Relaxed crystal structures

Co4NiCd5 (P4/mmm), relaxed in r2SCAN:
{"group": "P4/mmm", "cell": {"a": 2.924, "c": 18.093}, "sites": [["Cd", "1a", 0, 0, 0], ["Cd", "2g", 0, 0, 0.2027], ["Cd", "2g", 0, 0, 0.4055], ["Co", "2h", 0.5, 0.5, 0.1012], ["Co", "2h", 0.5, 0.5, 0.3038], ["Ni", "1d", 0.5, 0.5, 0.5]]}

FeNiAs4 (P21/c), relaxed in r2SCAN:
{"group": "P2_1/c", "cell": {"a": 5.997, "b": 5.898, "c": 5.98, "beta": 115.92}, "sites": [["Fe", "2a", 0, 0, 0], ["Ni", "2d", 0.5, 0, 0.5], ["As", "4e", 0.0854, 0.1372, 0.4019], ["As", "4e", 0.4003, 0.6306, 0.5899]]}

Zr2NiRu (Fm-3m), relaxed in r2SCAN:
{"group": "Fm-3m", "cell": {"a": 6.474}, "sites": [["Zr", "8c", 0.25, 0.25, 0.25], ["Ru", "4a", 0, 0, 0], ["Ni", "4b", 0.5, 0.5, 0.5]]}

Zr4NiRu3 (Im-3m), relaxed in r2SCAN:
{"group": "Im-3m", "cell": {"a": 6.494}, "sites": [["Zr", "8c", 0.25, 0.25, 0.25], ["Ni", "2a", 0, 0, 0], ["Ru", "6b", 0, 0.5, 0.5]]}
